Relaxed point defects in Fe3Se4S2 (Pm)

Each is one defect in a periodic cell, named by the atoms that it adds and removes. Nearby atoms may have rearranged, and its site needn't be the most stable one. Unless it was free, the lattice is the bulk crystal's, which may come from another functional.

One interstitial Se atom (Fe24S16Se33, charge +4), loosely relaxed in r2SCAN:
73
Lattice="7.4213 -7.035 0.009 7.4213 7.035 0.009 -1.7073 0 10.6792" pbc="T T T"
Fe 7.402 -3.514 0.036
Fe 7.397 0.013 0.035
Fe 14.822 -0.012 0.042
Fe 3.692 -1.767 0.077
Fe 11.118 -1.724 0.1
Fe 3.696 1.722 0.091
Fe 11.114 1.765 0.086
Se 9.659 3.518 0.634
Se 2.226 -0.043 0.676
Se 9.647 0.045 0.691
Se 9.655 -3.519 0.788
Se 7.043 -5.291 1.584
Se 7.043 -1.743 1.586
Se 7.057 1.772 1.577
Se 7.057 5.262 1.577
S 4.666 -1.765 2.135
S 12.09 1.767 2.143
S 12.112 -1.742 2.159
S 4.69 1.746 2.151
Se 2.114 -0.016 3.1
Se 9.536 0.015 3.114
Se 9.525 3.516 3.085
Se 9.535 -3.516 3.175
Fe 4.378 -3.519 3.583
Fe 4.389 -0.011 3.589
Fe 11.809 0.007 3.6
Fe 4.385 3.514 3.601
Fe 8.097 -5.285 3.712
Fe 8.1 -1.747 3.712
Fe 8.096 1.763 3.698
Fe 8.099 5.275 3.702
Se 6.615 -3.515 4.163
Se 6.64 0.006 4.229
Se 14.062 -0.004 4.239
Se 6.647 3.521 4.235
Se 4.022 -1.761 5.136
Se 11.489 -1.741 5.126
Se 4.069 1.734 5.114
Se 11.444 1.755 5.146
S 1.645 -1.785 5.724
S 9.073 -1.689 5.689
S 1.654 1.679 5.67
S 9.066 1.786 5.732
Se 6.469 -3.52 6.595
Se -0.929 -0.021 6.659
Se 6.494 0.019 6.664
Se 6.504 3.516 6.67
Fe 8.908 -3.527 6.884
Fe 1.34 -0.079 7.22
Fe 8.765 0.079 7.226
Fe 5.072 1.754 7.244
Fe 8.755 3.518 7.234
Fe 5.073 5.277 7.244
Fe 5.072 -5.287 7.291
Fe 5.072 -1.75 7.292
Se 3.644 3.515 7.706
Se 3.597 -3.518 7.788
Se 3.612 -0.007 7.784
Se 11.035 0.007 7.791
S 1.007 -1.81 8.681
S 8.429 1.81 8.691
S 8.427 -1.264 8.85
S 1.009 1.293 8.829
Se 8.075 -3.493 8.864
S 5.871 -5.335 9.314
S 5.859 -1.693 9.319
S 6.046 1.77 9.26
S 6.046 5.266 9.26
Se 3.413 -3.519 10.203
Se 3.438 -0.013 10.215
Se 10.86 0.011 10.222
Se 3.439 3.516 10.189
Fe 5.704 3.517 10.685

One interstitial Se atom (Fe24S16Se33, charge -2), relaxed in r2SCAN:
73
Lattice="7.4213 -7.035 0.009 7.4213 7.035 0.009 -1.7073 0 10.6792" pbc="T T T"
Fe 7.434 3.537 0.041
Fe 3.664 -1.723 0.076
Fe 11.186 -1.727 0.144
Fe 14.802 -0.019 0.09
Fe 7.387 0.06 0.079
Fe 3.764 1.768 0.128
Fe 11.082 1.766 0.086
Fe 7.187 -3.499 0.184
Se 9.656 -0.009 0.623
Se 2.232 0.051 0.611
Se 9.652 3.54 0.634
Se 9.648 -3.5 0.735
Se 7.031 -5.28 1.62
Se 7.03 -1.717 1.62
Se 7.077 1.79 1.597
Se 7.08 5.284 1.594
S 4.624 -1.716 2.151
S 12.082 -1.742 2.182
S 4.662 1.783 2.17
S 12.044 1.76 2.162
Se 2.09 0.02 3.09
Se 9.512 0.024 3.101
Se 9.502 3.537 3.107
Se 9.52 -3.497 3.176
Fe 4.332 -3.496 3.574
Fe 4.357 0.024 3.602
Fe 11.778 0.019 3.612
Fe 4.384 3.54 3.63
Fe 8.084 -5.281 3.716
Fe 8.084 -1.713 3.717
Fe 8.079 1.785 3.719
Fe 8.083 5.292 3.715
Se 6.607 -3.498 4.167
Se 6.621 0.024 4.248
Se 6.629 3.541 4.243
Se 14.041 0.016 4.259
Se 4.022 -1.741 5.123
Se 4.057 1.76 5.143
Se 11.446 1.787 5.131
Se 11.478 -1.718 5.152
S 1.606 -1.744 5.743
S 9.071 -1.719 5.718
S 1.651 1.764 5.71
S 9.026 1.792 5.754
Se 6.495 -3.494 6.611
Se 6.495 -0.007 6.716
Se -0.926 0.054 6.709
Se 6.496 3.54 6.705
Fe 8.956 -3.497 7.077
Fe 4.981 -5.26 7.229
Fe 4.98 -1.724 7.231
Fe 1.356 -0.024 7.184
Fe 8.779 0.069 7.193
Fe 8.731 3.54 7.235
Fe 5.082 1.766 7.28
Fe 5.084 5.314 7.281
Se 3.552 -3.495 7.759
Se 3.598 0.021 7.764
Se 11.023 0.03 7.774
Se 3.688 3.54 7.76
S 8.782 -1.678 8.629
S 1.348 1.734 8.619
S 1.013 -1.734 8.686
S 8.433 1.778 8.697
Se 7.26 -3.459 8.99
S 6.023 1.776 9.297
S 6.022 5.302 9.297
S 5.71 -5.289 9.363
S 5.698 -1.702 9.365
Se 3.33 -3.499 10.241
Se 3.427 0.021 10.238
Se 3.472 3.537 10.243
Se 10.847 0.021 10.25

One interstitial Se atom (Fe24S16Se33, charge +1, atomic moments summing to 1 μB), loosely relaxed in r2SCAN:
73
Lattice="7.4213 -7.035 0.009 7.4213 7.035 0.009 -1.7073 0 10.6792" pbc="T T T"
Fe 7.426 0.034 0.02
Fe 7.419 3.54 0.013
Fe 7.332 -3.458 0.081
Fe 3.692 -1.757 0.08
Fe 11.117 -1.724 0.086
Fe 14.788 0.024 0.066
Fe 3.735 1.755 0.098
Fe 11.105 1.78 0.071
Se 9.666 0.03 0.629
Se 9.659 3.531 0.628
Se 2.216 0 0.726
Se 9.633 -3.47 0.763
Se 7.031 -5.245 1.61
Se 7.054 -1.705 1.583
Se 7.078 1.786 1.563
Se 7.057 5.286 1.574
S 4.661 -1.728 2.137
S 12.09 -1.731 2.142
S 12.084 1.782 2.141
S 4.682 1.783 2.157
Se 2.098 0.019 3.135
Se 9.538 0.039 3.079
Se 9.534 3.534 3.078
Se 9.524 -3.476 3.165
Fe 4.385 -3.494 3.576
Fe 4.377 0.027 3.6
Fe 11.81 0.028 3.59
Fe 4.383 3.545 3.6
Fe 8.09 -5.248 3.732
Fe 8.095 -1.696 3.691
Fe 8.1 1.788 3.682
Fe 8.096 5.277 3.689
Se 6.639 -3.472 4.201
Se 6.637 0.043 4.223
Se 14.065 0.014 4.236
Se 6.639 3.534 4.222
Se 4.045 -1.755 5.117
Se 11.474 -1.71 5.128
Se 4.031 1.785 5.138
Se 11.461 1.782 5.126
S 1.661 -1.816 5.676
S 9.087 -1.643 5.681
S 9.064 1.784 5.721
S 1.648 1.788 5.782
Se 6.488 -3.464 6.622
Se -0.909 0.004 6.657
Se 6.503 0.041 6.668
Se 6.5 3.53 6.67
Fe 8.813 -3.317 7.106
Fe 1.427 -0.176 7.149
Fe 8.764 0.083 7.206
Fe 5.066 1.784 7.249
Fe 8.762 3.476 7.206
Fe 5.041 -5.246 7.266
Fe 5.082 -1.736 7.254
Fe 5.079 5.305 7.258
Se 3.624 3.572 7.748
Se 3.597 -3.488 7.767
Se 3.655 -0.016 7.754
Se 11.023 0.026 7.774
S 1.049 -1.907 8.655
S 8.47 -1.578 8.664
S 8.432 1.78 8.683
Se 8.168 -4.27 8.916
S 0.948 0.692 8.927
S 6.004 -1.716 9.279
S 6.044 1.786 9.259
S 6.014 5.296 9.273
S 5.688 -5.22 9.363
Se 3.395 -3.483 10.212
Se 3.474 -0.011 10.209
Se 10.829 0.017 10.212
Se 3.453 3.55 10.195

One interstitial Se atom (Fe24S16Se33, charge -1, atomic moments summing to 1 μB), loosely relaxed in r2SCAN:
73
Lattice="7.4213 -7.035 0.009 7.4213 7.035 0.009 -1.7073 0 10.6792" pbc="T T T"
Fe 7.426 3.537 0.038
Fe 3.659 -1.727 0.081
Fe 11.191 -1.726 0.147
Fe 14.804 -0.012 0.077
Fe 7.38 0.06 0.076
Fe 3.754 1.774 0.116
Fe 11.078 1.765 0.087
Fe 7.205 -3.515 0.167
Se 2.228 0.048 0.613
Se 9.65 -0.008 0.624
Se 9.646 3.537 0.637
Se 9.649 -3.496 0.739
Se 7.03 -5.291 1.619
Se 7.027 -1.717 1.62
Se 7.074 1.79 1.597
Se 7.077 5.284 1.595
S 4.626 -1.722 2.149
S 12.087 -1.74 2.182
S 4.664 1.78 2.167
S 12.047 1.762 2.158
Se 2.101 0.015 3.089
Se 9.523 0.022 3.102
Se 9.513 3.536 3.106
Se 9.529 -3.501 3.178
Fe 4.346 -3.499 3.577
Fe 4.369 0.021 3.603
Fe 11.792 0.018 3.615
Fe 4.392 3.538 3.629
Fe 8.092 -5.281 3.713
Fe 8.092 -1.723 3.711
Fe 8.088 1.783 3.713
Fe 8.09 5.29 3.711
Se 6.617 -3.503 4.17
Se 6.637 3.537 4.244
Se 6.631 0.023 4.251
Se 14.051 0.014 4.263
Se 4.016 -1.742 5.12
Se 4.055 1.76 5.142
Se 11.443 1.785 5.134
Se 11.477 -1.724 5.151
S 1.608 -1.747 5.743
S 9.076 -1.721 5.718
S 1.653 1.751 5.714
S 9.03 1.793 5.751
Se 6.487 -3.496 6.608
Se -0.93 0.049 6.709
Se 6.491 -0.009 6.716
Se 6.494 3.537 6.701
Fe 8.937 -3.514 7.098
Fe 4.983 -5.256 7.246
Fe 4.968 -1.729 7.227
Fe 1.35 -0.018 7.196
Fe 8.775 0.068 7.19
Fe 8.729 3.538 7.237
Fe 5.08 1.764 7.277
Fe 5.079 5.308 7.275
Se 3.544 -3.497 7.767
Se 3.592 0.022 7.769
Se 11.024 0.029 7.777
Se 3.686 3.532 7.767
S 8.81 -1.664 8.63
S 1.311 1.733 8.634
S 1.001 -1.735 8.69
S 8.421 1.774 8.696
Se 7.261 -3.348 8.996
S 6.028 1.775 9.295
S 6.028 5.301 9.292
S 5.729 -5.288 9.351
S 5.666 -1.688 9.363
Se 3.326 -3.503 10.237
Se 3.416 0.023 10.234
Se 10.846 0.025 10.245
Se 3.469 3.537 10.237

One interstitial S atom (Fe24S17Se32, charge +2), loosely relaxed in r2SCAN:
73
Lattice="7.4213 -7.035 0.009 7.4213 7.035 0.009 -1.7073 0 10.6792" pbc="T T T"
Fe 7.371 -3.519 0.037
Fe 7.42 0.019 0.016
Fe 3.702 1.779 0.033
Fe 7.419 3.539 0.016
Fe 3.687 -1.745 0.083
Fe 11.111 -1.727 0.092
Fe 14.782 0.036 0.055
Fe 11.103 1.783 0.076
Se 9.66 0.03 0.634
Se 9.659 3.535 0.635
Se 9.635 -3.475 0.729
Se 2.209 -0.004 0.723
Se 7.032 -5.257 1.614
Se 7.053 -1.729 1.575
Se 7.075 1.779 1.559
Se 7.052 5.284 1.578
S 4.666 -1.737 2.136
S 12.089 -1.733 2.146
S 4.68 1.782 2.137
S 12.083 1.786 2.148
Se 9.521 -3.487 3.142
Se 2.099 0.018 3.135
Se 9.532 0.033 3.081
Se 9.531 3.535 3.084
Fe 4.384 -3.495 3.589
Fe 4.374 0.022 3.589
Fe 11.806 0.028 3.595
Fe 4.374 3.541 3.592
Fe 8.091 -5.252 3.731
Fe 8.093 -1.712 3.69
Fe 8.097 1.784 3.687
Fe 8.091 5.281 3.694
Se 6.64 -3.483 4.224
Se 6.635 0.036 4.219
Se 14.06 0.017 4.234
Se 6.635 3.533 4.223
Se 4.042 -1.75 5.122
Se 11.464 -1.718 5.128
Se 4.028 1.78 5.135
Se 11.453 1.782 5.143
S 1.658 -1.804 5.688
S 9.083 -1.651 5.691
S 9.061 1.787 5.732
S 1.653 1.789 5.783
Se -0.919 -0.003 6.648
Se 6.503 -3.468 6.656
Se 6.499 0.038 6.664
Se 6.501 3.527 6.667
Fe 8.825 -3.321 7.165
Fe 1.392 -0.141 7.169
Fe 8.759 0.081 7.211
Fe 5.067 1.783 7.248
Fe 8.762 3.491 7.212
Fe 5.071 -5.255 7.322
Fe 5.083 -1.737 7.252
Fe 5.081 5.302 7.252
Se 3.598 -3.484 7.776
Se 3.64 -0.012 7.756
Se 11.018 0.016 7.785
Se 3.646 3.58 7.751
S 1.028 -1.872 8.666
S 8.454 -1.589 8.674
S 8.423 1.784 8.688
S 8.313 -4.26 8.89
S 0.885 0.826 8.883
S 6.031 -1.728 9.261
S 6.052 1.781 9.258
S 6.03 5.294 9.262
S 5.716 -5.261 9.37
Se 3.396 -3.484 10.206
Se 3.461 -0.005 10.189
Se 10.814 0.012 10.216
Se 3.463 3.568 10.189

One interstitial S atom (Fe24S17Se32, charge +4), loosely relaxed in r2SCAN:
73
Lattice="7.4213 -7.035 0.009 7.4213 7.035 0.009 -1.7073 0 10.6792" pbc="T T T"
Fe 7.442 -3.53 0.014
Fe 0.013 -0.008 0.012
Fe 7.444 -0.022 0.021
Fe 7.437 3.5 0.013
Fe 3.698 -1.768 0.076
Fe 11.12 -1.766 0.102
Fe 3.698 1.743 0.085
Fe 11.112 1.751 0.083
Se 9.665 -3.526 0.569
Se 2.25 -0.013 0.62
Se 9.673 -0.009 0.635
Se 9.678 3.515 0.635
Se 7.11 1.735 1.549
Se 7.077 -5.29 1.571
Se 7.074 -1.771 1.571
Se 7.09 5.264 1.561
S 4.689 -1.79 2.117
S 12.115 -1.771 2.135
S 4.695 1.641 2.059
S 12.114 1.777 2.124
Se 9.51 -3.545 3.026
Se 2.111 -0.024 3.066
Se 9.535 0.01 3.075
Se 9.54 3.514 3.08
Fe 4.496 3.407 3.403
Fe 4.389 -3.511 3.58
Fe 4.401 -0.045 3.55
Fe 11.829 0.063 3.59
Fe 8.109 -5.292 3.719
Fe 8.101 -1.75 3.748
Fe 8.106 1.753 3.694
Fe 8.099 5.266 3.689
Se 6.642 -3.527 4.235
Se 6.654 -0.003 4.223
Se 14.092 0.008 4.233
Se 6.673 3.508 4.186
Se 4.028 -1.795 5.136
Se 11.457 1.826 5.148
Se 4.077 1.45 5.212
S 3.578 3.757 5.18
Se 11.456 -1.184 5.344
S 1.634 -1.767 5.737
S 9.05 1.762 5.749
S 8.834 -1.701 5.824
S 1.548 1.71 5.77
Se 6.47 -3.528 6.693
Se -0.904 0.018 6.693
Se 6.484 -0.012 6.7
Se 6.486 3.504 6.691
Fe 8.721 -3.506 7.241
Fe 1.317 -0.009 7.232
Fe 8.735 3.513 7.226
Fe 5.074 -5.277 7.276
Fe 5.072 -1.77 7.267
Fe 8.719 0.009 7.25
Fe 5.085 1.725 7.279
Fe 5.08 5.299 7.272
Se 3.59 -3.516 7.797
Se 3.588 -0.031 7.817
Se 3.586 3.497 7.847
Se 10.99 0.053 7.874
S 0.993 -1.77 8.701
S 8.398 -1.751 8.727
S 0.981 1.739 8.702
S 8.396 1.767 8.72
S 6.062 -5.281 9.27
S 6.055 -1.767 9.269
S 6.077 1.739 9.28
S 6.084 5.281 9.284
Se 3.44 -3.529 10.193
Se 3.452 -0.023 10.199
Se 3.449 3.51 10.224
Se 10.866 -0.005 10.251

One interstitial S atom (Fe24S17Se32, charge -2), relaxed in r2SCAN:
73
Lattice="7.4213 -7.035 0.009 7.4213 7.035 0.009 -1.7073 0 10.6792" pbc="T T T"
Fe 3.674 1.707 0.041
Fe 7.38 3.497 0.023
Fe 7.412 7.006 0.038
Fe 3.652 -1.782 0.06
Fe 11.095 -1.792 0.064
Fe 11.075 1.772 0.123
Se 9.653 -3.564 0.578
Se 2.226 -0.032 0.606
Se 9.641 -0.023 0.638
Se 9.625 3.507 0.643
Se 7.07 -5.301 1.545
Se 7.044 -1.798 1.478
Se 7.052 1.71 1.553
Se 7.065 5.234 1.557
S 4.62 -1.811 2.111
S 12.088 -1.815 2.108
S 4.647 1.7 2.102
S 12.043 1.717 2.144
Se 9.513 -3.595 3.036
Se 2.097 -0.054 3.077
Se 9.502 -0.093 3.108
Se 9.491 3.467 3.108
Fe 7.958 -1.937 3.526
Fe 11.882 -0.047 3.508
Fe 4.405 3.425 3.517
Fe 4.33 -3.581 3.572
Fe 4.355 -0.057 3.573
Fe 8.08 -5.355 3.676
Fe 8.038 1.73 3.705
Fe 8.08 5.232 3.696
Se 6.548 -3.659 4.139
Se 6.606 -0.061 4.197
Se 14.07 -0.044 4.198
Se 6.617 3.48 4.2
Se 11.662 -1.846 5.044
Se 4.016 -1.808 5.119
Se 4.03 1.709 5.102
Se 11.459 1.668 5.128
S 8.545 -2.254 5.608
S 1.587 -1.769 5.747
S 1.581 1.669 5.739
S 9.613 -0.618 5.752
S 8.892 1.906 5.831
Se 6.405 -3.613 6.696
Se -0.951 -0.032 6.682
Se 6.476 -0.014 6.696
Se 6.452 3.509 6.699
Fe 8.667 -3.698 7.226
Fe 5.048 -1.798 7.246
Fe 1.303 -0.04 7.216
Fe 5.035 1.74 7.233
Fe 5.038 -5.319 7.263
Fe 8.688 3.596 7.256
Fe 5.08 5.251 7.277
Fe 8.674 0.248 7.413
Se 3.546 3.495 7.733
Se 3.553 -3.541 7.774
Se 3.578 -0.03 7.759
Se 10.993 0.024 7.882
S 0.976 -1.757 8.698
S 8.422 -1.735 8.679
S 0.987 1.697 8.687
S 8.331 1.844 8.799
S 6.02 -1.782 9.243
S 6.009 -5.323 9.27
S 5.993 1.773 9.278
S 5.994 5.256 9.286
Se 3.405 -3.538 10.192
Se 3.414 -0.037 10.177
Se 3.403 3.484 10.167
Se 10.835 0 10.274
Fe 5.695 -3.55 10.66
Fe 5.684 -0.029 10.671

One interstitial S atom (Fe24S17Se32, charge +1, atomic moments summing to 0.9 μB), loosely relaxed in r2SCAN:
73
Lattice="7.4213 -7.035 0.009 7.4213 7.035 0.009 -1.7073 0 10.6792" pbc="T T T"
Fe 7.423 0.027 0.016
Fe 3.723 1.78 0.046
Fe 7.421 3.534 0.018
Fe 7.352 -3.48 0.064
Fe 3.688 -1.744 0.078
Fe 11.111 -1.727 0.085
Fe 14.77 0.004 0.077
Fe 11.102 1.783 0.075
Se 9.662 0.028 0.63
Se 9.661 3.537 0.63
Se 9.631 -3.479 0.716
Se 2.208 0.006 0.709
Se 7.031 -5.257 1.61
Se 7.057 -1.717 1.578
Se 7.078 1.779 1.56
Se 7.057 5.278 1.58
S 4.664 -1.731 2.135
S 12.086 -1.738 2.144
S 4.68 1.783 2.142
S 12.084 1.785 2.145
Se 9.523 -3.486 3.135
Se 2.101 0.017 3.127
Se 9.537 0.034 3.082
Se 9.535 3.534 3.083
Fe 4.386 -3.495 3.586
Fe 4.378 0.024 3.593
Fe 11.809 0.026 3.592
Fe 4.379 3.541 3.595
Fe 8.093 -5.251 3.731
Fe 8.097 -1.708 3.691
Fe 8.099 1.784 3.683
Fe 8.096 5.276 3.693
Se 6.644 -3.479 4.225
Se 6.639 0.036 4.222
Se 14.066 0.013 4.235
Se 6.639 3.532 4.224
Se 4.045 -1.753 5.121
Se 11.468 -1.715 5.128
Se 4.028 1.781 5.135
Se 11.458 1.781 5.131
S 1.658 -1.805 5.687
S 9.081 -1.656 5.692
S 9.061 1.786 5.728
S 1.654 1.789 5.786
Se 6.499 -3.478 6.66
Se -0.921 0.006 6.653
Se 6.499 0.036 6.669
Se 6.501 3.531 6.671
Fe 8.83 -3.323 7.165
Fe 1.405 -0.144 7.166
Fe 8.757 0.078 7.21
Fe 5.068 1.784 7.248
Fe 8.758 3.49 7.212
Fe 5.036 -5.253 7.274
Fe 5.08 -1.74 7.256
Fe 5.079 5.304 7.257
Se 3.595 -3.489 7.772
Se 3.643 -0.012 7.757
Se 11.015 0.021 7.78
Se 3.645 3.579 7.752
S 1.039 -1.872 8.662
S 8.461 -1.592 8.672
S 8.429 1.782 8.686
S 8.311 -4.274 8.892
S 0.887 0.822 8.884
S 6.018 -1.73 9.274
S 6.047 1.783 9.259
S 6.019 5.296 9.274
S 5.681 -5.254 9.372
Se 3.399 -3.482 10.21
Se 3.465 -0.002 10.195
Se 10.82 0.011 10.219
Se 3.465 3.565 10.194

One interstitial S atom (Fe24S17Se32, charge -1, atomic moments summing to 0.9 μB), relaxed in r2SCAN:
73
Lattice="7.4213 -7.035 0.009 7.4213 7.035 0.009 -1.7073 0 10.6792" pbc="T T T"
Fe 3.674 1.71 0.047
Fe 7.384 3.497 0.023
Fe 7.41 7.004 0.04
Fe 3.653 -1.783 0.059
Fe 11.093 -1.792 0.067
Fe 11.079 1.765 0.111
Se 9.653 -3.566 0.586
Se 2.227 -0.032 0.61
Se 9.64 -0.021 0.629
Se 9.627 3.505 0.637
Se 7.065 -5.303 1.545
Se 7.034 -1.796 1.473
Se 7.047 1.714 1.555
Se 7.058 5.235 1.563
S 4.622 -1.8 2.107
S 12.084 -1.798 2.117
S 4.652 1.709 2.106
S 12.044 1.728 2.136
Se 9.498 -3.592 3.036
Se 2.094 -0.052 3.076
Se 9.496 -0.091 3.081
Se 9.488 3.478 3.094
Fe 7.94 -1.939 3.517
Fe 11.855 -0.023 3.528
Fe 4.326 -3.568 3.567
Fe 4.354 -0.042 3.577
Fe 4.377 3.457 3.551
Fe 8.073 -5.356 3.676
Fe 8.053 1.728 3.7
Fe 8.074 5.234 3.696
Se 6.536 -3.663 4.132
Se 6.606 -0.057 4.2
Se 14.063 -0.038 4.208
Se 6.616 3.481 4.212
Se 4.014 -1.796 5.119
Se 11.655 -1.804 5.081
Se 4.02 1.715 5.113
Se 11.437 1.716 5.137
S 8.508 -2.296 5.601
S 1.595 -1.771 5.742
S 9.59 -0.693 5.721
S 1.584 1.657 5.74
S 8.966 1.904 5.8
Se 6.394 -3.616 6.694
Se -0.95 -0.027 6.684
Se 6.489 -0.013 6.689
Se 6.458 3.505 6.695
Fe 8.658 -3.715 7.233
Fe 5.053 -1.794 7.249
Fe 1.3 -0.048 7.216
Fe 5.039 1.74 7.237
Fe 8.703 3.578 7.239
Fe 5.027 -5.315 7.265
Fe 5.081 5.255 7.285
Fe 8.74 0.216 7.393
Se 3.543 3.493 7.737
Se 3.557 -3.532 7.781
Se 3.579 -0.029 7.761
Se 11.019 0.025 7.905
S 0.976 -1.766 8.696
S 8.413 -1.766 8.689
S 0.985 1.684 8.694
S 8.343 1.834 8.781
S 6.029 -1.779 9.242
S 6.018 -5.322 9.269
S 6.004 1.769 9.272
S 6.006 5.252 9.289
Se 3.406 -3.538 10.191
Se 3.414 -0.036 10.174
Se 3.405 3.483 10.168
Se 10.837 -0.005 10.278
Fe 5.695 -3.55 10.659
Fe 5.686 -0.029 10.669

Fe in place of one Se atom (Fe25S16Se31, charge +2, atomic moments summing to 4 μB), loosely relaxed in r2SCAN:
72
Lattice="7.4213 -7.035 0.009 7.4213 7.035 0.009 -1.7073 0 10.6792" pbc="T T T"
Fe 3.713 -1.745 0.037
Fe 14.699 0.002 0.023
Fe 3.711 1.743 0.035
Fe 11.074 -1.771 0.072
Fe 11.076 1.773 0.071
Se 9.646 -3.552 0.596
Se 2.202 -0.004 0.574
Se 9.643 0.002 0.623
Se 9.646 3.554 0.592
Se 7.061 -1.77 1.547
Se 7.06 1.764 1.544
Se 7.015 -5.301 1.604
Se 6.997 5.298 1.593
S 4.67 -1.766 2.109
S 12.057 -1.745 2.144
S 12.067 1.745 2.145
S 4.667 1.764 2.108
Se 9.496 -3.55 3.064
Se 2.114 0.011 3.059
Se 9.502 0 3.078
Se 9.509 3.538 3.054
Fe 4.351 -3.519 3.569
Fe 4.366 0.001 3.558
Fe 11.754 -0.002 3.6
Fe 4.349 3.519 3.566
Fe 8.076 -5.337 3.712
Fe 8.07 -1.777 3.678
Fe 8.072 1.776 3.677
Fe 8.052 5.368 3.716
Se 6.619 -3.549 4.209
Se 6.622 0 4.196
Se 6.602 3.534 4.209
Se 13.971 -0.012 4.6
Se 4.051 -1.768 5.099
Se 11.393 -1.76 5.118
Se 4.044 1.766 5.102
Se 11.402 1.756 5.119
S 1.673 -1.76 5.703
S 9.013 -1.76 5.726
S 1.659 1.776 5.692
S 9.017 1.764 5.725
Se 6.479 0.002 6.649
Se 6.49 -3.589 6.66
Se 6.493 3.591 6.66
Fe 1.55 0.006 7.138
Fe 8.737 -3.52 7.192
Fe 5.069 -1.796 7.238
Fe 8.704 0.001 7.204
Fe 5.07 1.801 7.239
Fe 8.741 3.524 7.192
Fe 4.955 -5.309 7.257
Fe 4.951 5.303 7.256
Se 3.573 -3.524 7.757
Se 3.718 0.002 7.777
Se 10.932 0.002 7.753
Se 3.566 3.524 7.753
S 1.212 -1.699 8.581
S 1.208 1.703 8.582
S 8.382 -1.774 8.687
Fe -0.345 -0.003 8.705
S 8.385 1.774 8.685
S 6.056 -1.784 9.248
S 6.056 1.787 9.247
S 5.778 -5.299 9.276
S 5.768 5.301 9.273
Se 3.408 -3.518 10.194
Se 3.467 -0.002 10.202
Se 10.743 0.001 10.203
Se 3.405 3.514 10.192
Fe 5.693 -3.537 10.683
Fe 5.718 -0.001 10.687
Fe 5.691 3.535 10.683

Fe in place of one Se atom (Fe25S16Se31, charge +4), loosely relaxed in r2SCAN:
72
Lattice="7.4213 -7.035 0.009 7.4213 7.035 0.009 -1.7073 0 10.6792" pbc="T T T"
Fe 3.736 -1.76 0.025
Fe 3.736 1.764 0.028
Fe 11.075 -1.768 0.073
Fe 11.073 1.765 0.071
Se 2.25 -0.001 0.514
Se 9.651 -3.569 0.605
Se 9.641 0 0.626
Se 9.653 3.567 0.604
Se 7.064 -1.79 1.536
Se 7.065 1.786 1.534
Se 6.998 -5.339 1.612
Se 7.004 5.338 1.605
S 4.697 -1.777 2.099
S 12.042 -1.734 2.138
S 12.034 1.738 2.141
S 4.698 1.777 2.1
Se 2.181 0.001 3.037
Se 9.497 -3.585 3.074
Se 9.479 0 3.073
Se 9.495 3.587 3.072
Fe 4.352 -3.52 3.568
Fe 4.387 0.003 3.553
Fe 11.735 -0.002 3.604
Fe 4.352 3.523 3.575
Fe 8.054 -5.5 3.728
Fe 8.063 -1.816 3.674
Fe 8.064 1.816 3.673
Fe 8.051 5.506 3.726
Se 6.614 -3.584 4.206
Se 6.638 0.001 4.2
Se 6.615 3.587 4.205
Se 13.872 0.002 4.64
Se 4.042 -1.761 5.101
Se 11.366 -1.767 5.126
Se 4.044 1.759 5.104
Se 11.367 1.764 5.122
S 9.007 -1.776 5.725
S 1.652 -1.709 5.711
S 1.647 1.719 5.714
S 9.01 1.781 5.723
Se 6.464 -0.002 6.647
Se 6.474 -3.6 6.657
Se 6.475 3.604 6.653
Fe 4.943 -5.298 7.25
Fe 8.727 -3.55 7.203
Fe 5.062 -1.803 7.228
Fe 1.451 0 7.207
Fe 8.692 -0.001 7.198
Fe 5.065 1.801 7.225
Fe 8.728 3.554 7.2
Fe 4.942 5.298 7.256
Se 10.929 0.003 7.743
Se 3.577 -3.533 7.756
Se 3.68 0.001 7.765
Se 3.576 3.531 7.753
S 1.189 -1.74 8.631
S 1.183 1.738 8.637
S 8.369 -1.778 8.686
S 8.369 1.777 8.681
Fe -0.226 -0.002 8.824
S 5.824 -5.332 9.197
S 6.061 -1.79 9.242
S 6.063 1.79 9.238
S 5.835 5.328 9.194
Se 3.423 -3.549 10.183
Se 3.482 0 10.18
Se 10.767 0.001 10.187
Se 3.426 3.546 10.183
Fe 5.703 -3.611 10.684
Fe 5.721 -0.004 10.683
Fe 13.051 0.01 10.688
Fe 5.703 3.606 10.675
